Relaxed structures from a DFT study of gaseous GaH2Br; name: bromodihydridogallium

They can include metastable forms and fragments. An ion may have rearranged or come apart. Learned potentials proposed many of the starting structures.

The neutral form of GaH2Br (1 Br, 1 Ga and 2 H atoms, singlet), relaxed in ωB97X-D3(BJ):
4
pbc="F F F"
Ga 0.125 0.128 -0.15
H -0.196 -0.08 -1.655
H 1.174 1.076 0.49
Br -1.103 -1.123 1.315

The cation of GaH2Br (1 Br, 1 Ga and 2 H atoms, charge +1, doublet), relaxed in ωB97X-D3(BJ):
4
pbc="F F F"
Ga 0.271 0.252 -0.296
H -0.271 -0.177 -1.659
H 1.169 1.018 0.676
Br -1.169 -1.093 1.279

The anion of GaH2Br (1 Br, 1 Ga and 2 H atoms, charge -1, doublet), relaxed in ωB97X-D3(BJ):
4
pbc="F F F"
Ga 0.305 0.274 -0.376
H 0.108 -1.089 -1.212
H 1.422 0.195 0.782
Br -1.836 0.62 0.806
